Relaxed surfaces of ZnF4N2O2 (Pmmn)

Miller indices refer to the conventional cell with roughly a = 12.7 Å, b = 4.2 Å, c = 3.9 Å. A slab's termination, or an adsorbate's site, needn't be the most stable one. Unless it was free, the lattice is the bulk crystal's, which may come from another functional.

A (011) slab (32 F, 16 N, 16 O and 8 Zn atoms), relaxed in r2SCAN+rVV10:
72
Lattice="5.734 0 0 0 12.7255 0 0 0 24.5512" pbc="T T F"
F 3.914 9.419 7.04
F 1.071 9.716 7.045
F 3.473 1.484 7.098
N 2.342 11.033 7.112
F 3.444 4.953 7.191
N 3.301 7.651 7.27
O 0.341 1.079 7.473
O 0.415 5.216 7.499
Zn 3.237 3.198 7.802
O 2.55 7.649 8.063
O 2.396 11.443 8.127
N 5.263 0.91 8.179
N 5.368 5.427 8.227
F 5.29 7.543 8.366
Zn 5.367 9.586 8.418
F 5.21 11.584 8.493
F 1.676 3.13 8.865
F 4.745 3.197 9.032
F 1.11 9.539 9.829
F 4.024 9.49 9.891
O 3.338 1.159 10.336
F 0.568 5.201 10.293
F 0.514 1.156 10.367
O 3.393 5.2 10.392
Zn 0.446 3.176 10.47
N 0.487 7.426 10.481
N 0.43 11.71 10.494
N 2.622 1.015 11.141
N 2.639 5.326 11.165
O 5.471 7.604 11.245
Zn 2.629 9.549 11.239
O 5.429 11.5 11.265
F 2.489 7.527 11.379
F 2.538 11.566 11.364
F 2.065 3.184 11.733
F 4.883 3.219 11.908
F 1.207 9.576 12.632
F 4.025 9.547 12.803
F 3.602 1.165 13.157
F 3.547 5.204 13.177
O 0.619 1.243 13.293
Zn 3.459 3.187 13.3
O 0.658 5.141 13.273
N 3.466 7.378 13.398
N 3.449 11.69 13.371
N 5.657 5.348 14.045
N 5.602 1.063 14.056
Zn 5.642 9.542 14.068
O 2.697 11.565 14.145
O 2.748 7.525 14.2
F 5.57 7.521 14.177
F 5.525 11.566 14.24
F 2.064 3.126 14.647
F 4.977 3.179 14.71
F 1.34 9.563 15.509
F 4.41 9.504 15.672
F 0.877 5.223 16.043
Zn 0.721 3.225 16.119
F 0.797 1.182 16.175
N 0.72 11.792 16.315
O 3.694 5.082 16.413
N 0.822 7.276 16.357
O 3.537 1.29 16.475
Zn 2.85 9.564 16.737
O 5.671 11.582 17.041
O 0.011 7.444 17.065
N 2.787 1.292 17.269
N 3.749 4.672 17.428
F 2.617 7.848 17.439
F 2.638 11.317 17.354
F 2.173 3.059 17.498
F 5.018 3.355 17.495

A (100) slab (8 F, 4 N, 4 O and 2 Zn atoms), relaxed in r2SCAN+rVV10:
18
Lattice="3.9408 0 0 0 4.1651 0 0 0 24.5277" pbc="T T F"
N 0.435 0.924 6.992
O 1.52 0.904 7.107
F 3.684 3.283 7.092
F 3.571 1.066 9.064
Zn 3.498 3.13 9.102
F 1.556 3.132 9.151
O 1.605 1.053 11.055
F 3.634 3.154 11.131
N 0.532 1.057 11.218
N 3.392 3.133 13.333
F 0.291 1.068 13.42
O 2.32 3.127 13.497
Zn 0.426 1.04 15.448
F 2.368 1.044 15.4
F 0.354 3.143 15.487
O 2.405 2.979 17.444
F 0.239 1.195 17.459
N 3.49 2.999 17.56

A (001) slab (48 F, 24 N, 24 O and 12 Zn atoms), relaxed in r2SCAN+rVV10:
108
Lattice="8.3303 0 0 4.1651 12.7255 0 0 0 25.0364" pbc="T T F"
O 5.525 11.374 6.528
O 8.938 11.58 6.772
O 5.331 7.817 6.874
O 9.133 7.768 6.867
F 7.241 9.585 7.045
F 11.657 10.532 7.145
N 4.898 11.496 7.415
N 9.179 11.754 7.817
F 1.031 1.379 7.919
F 7.233 3.326 7.896
N 5.168 7.608 7.928
N 9.316 7.613 7.926
F 5.139 1.37 7.99
F 3.099 3.362 7.987
F 5.158 5.198 8.002
F 9.317 5.175 8.038
Zn 5.223 3.268 8.171
Zn 9.254 3.257 8.154
F 3.146 7.854 8.337
N 3.098 5.387 8.733
F 9.425 9.642 8.776
F 7.433 11.681 8.847
N 3.035 1.126 8.852
F 5.184 9.619 8.931
N 7.266 0.808 9.034
N 7.26 5.466 8.95
F 7.333 7.589 8.96
Zn 7.264 9.637 8.965
Zn 11.458 9.781 9.044
F 11.428 11.709 9.616
O 3.11 5.312 9.819
O 3.003 1.356 9.913
O 7.273 1.392 9.954
O 7.259 5.185 10.001
F 9.327 3.203 10.097
F 5.182 3.354 10.11
O 5.14 7.551 10.899
O 9.388 7.615 10.891
F 3.066 9.282 10.919
F 7.322 9.678 10.894
O 9.277 11.452 10.938
O 5.312 11.562 10.942
F 5.176 1.19 12.011
N 5.187 7.443 11.98
N 9.341 7.401 11.956
N 5.22 11.701 12.014
N 9.343 11.677 11.995
F 3.106 3.196 12.1
Zn 5.175 3.191 12.061
F 7.262 3.216 12.132
Zn 9.36 3.229 12.055
F 9.351 5.241 12.054
F 1.022 1.238 12.216
F 5.19 5.189 12.313
F 7.256 7.534 12.66
F 11.431 11.497 12.716
F 5.192 9.518 12.793
N 7.247 1.028 12.918
F 3.109 7.494 12.918
Zn 7.278 9.531 12.904
F 9.342 9.526 12.897
Zn 11.423 9.507 12.902
F 7.25 11.533 12.946
N 3.125 1.048 12.978
N 3.111 5.328 13.015
N 7.263 5.282 12.982
O 3.205 1.25 14.04
O 7.173 1.183 13.988
F 9.354 3.442 14.04
F 5.203 3.035 14.068
O 3.066 5.123 14.081
O 7.315 5.157 14.061
F 7.232 9.37 14.858
F 11.455 9.577 14.855
O 5.185 7.541 14.954
O 5.187 11.335 15.007
O 9.325 7.414 15.131
O 9.261 11.372 15.051
F 0.994 1.018 15.339
Zn 1.034 2.944 15.917
N 5.196 11.922 15.925
Zn 5.193 3.084 15.999
F 5.254 5.134 15.993
N 5.167 7.258 16.004
F 5.335 1.04 16.125
F 3.1 3.108 16.065
N 9.275 11.6 16.114
F 7.337 3.083 16.153
N 9.346 7.34 16.218
F 9.392 4.871 16.623
Zn 7.171 9.442 16.802
Zn 3.145 9.486 16.792
F 3.083 7.55 16.874
N 3.085 5.104 17.023
N 7.233 5.124 17.038
F 7.24 7.529 16.976
F 9.348 9.358 16.964
F 7.284 11.327 16.988
F 5.154 9.396 17.069
F 11.391 11.373 17.054
N 7.095 0.956 17.155
N 2.811 1.24 17.55
F 1.229 2.191 17.815
F 5.172 3.144 17.919
O 3.249 4.924 18.083
O 7.049 4.947 18.093
O 6.861 1.155 18.197
O 3.434 1.366 18.44

A (111) slab (32 F, 16 N, 16 O and 8 Zn atoms), relaxed in r2SCAN+rVV10:
72
Lattice="5.734 0 0 2.7085 13.0435 0 0 0 25.5819" pbc="T T F"
F 3.416 3.57 6.487
O 5.802 2.921 6.945
N 4.884 2.689 7.486
F 3.05 6.76 7.533
Zn 2.911 4.927 7.724
O 5.776 6.972 7.843
N 2.029 9.638 8.214
F 6.452 10.963 8.443
F 3.548 11.171 8.479
F 1.351 4.443 8.64
N 5.012 6.949 8.625
F 4.426 4.382 8.831
O 2.075 9.013 9.112
N 2.867 12.826 9.281
F 4.889 8.759 9.368
O 2.945 2.144 9.704
F 5.971 2.201 9.706
Zn 5.01 10.74 9.772
O 7.894 12.56 10.067
F 4.861 12.712 10.237
Zn 5.869 4.118 10.282
N 2.214 1.842 10.451
F 5.982 6.105 10.567
O 3.049 6.16 10.653
F 3.67 10.415 11.217
F 6.47 10.409 11.178
N 2.304 6.093 11.444
N 5.863 8.237 11.351
F 1.742 3.872 11.515
F 4.536 3.809 11.659
O 5.112 8.216 12.136
F 2.15 8.152 12.239
N 5.85 12.418 12.279
F 3.227 1.551 12.561
O 6.018 1.604 12.567
Zn 2.285 10.162 12.553
Zn 3.132 3.51 13.029
O 5.132 12.067 13.015
F 7.924 12.121 13.021
N 5.301 1.254 13.303
F 3.267 5.52 13.343
O 6.039 5.456 13.446
F 6.615 9.862 13.923
N 3.113 7.579 14.137
F 3.675 9.8 14.067
N 5.288 5.435 14.231
F 1.747 3.257 14.365
F 4.681 3.263 14.403
O 2.368 7.512 14.929
F 5.169 7.567 15.014
N 3.203 11.83 15.13
F 0.556 0.959 15.345
Zn 5.282 9.554 15.3
O 3.256 1.112 15.515
Zn 6.141 2.932 15.81
O 2.472 11.528 15.878
F 5.179 11.471 15.876
F 6.262 4.913 16.214
N 2.55 0.846 16.301
O 3.342 4.659 16.47
F 6.724 9.29 16.751
F 4.066 9.229 16.942
N 6.139 6.723 16.957
F 1.869 2.501 17.103
F 4.698 2.709 17.139
N 3.388 4.034 17.368
O 5.375 6.7 17.739
Zn 2.505 8.745 17.858
F 2.367 6.912 18.049
N 6.267 10.983 18.096
O 5.349 10.751 18.637
F 7.735 10.102 19.095
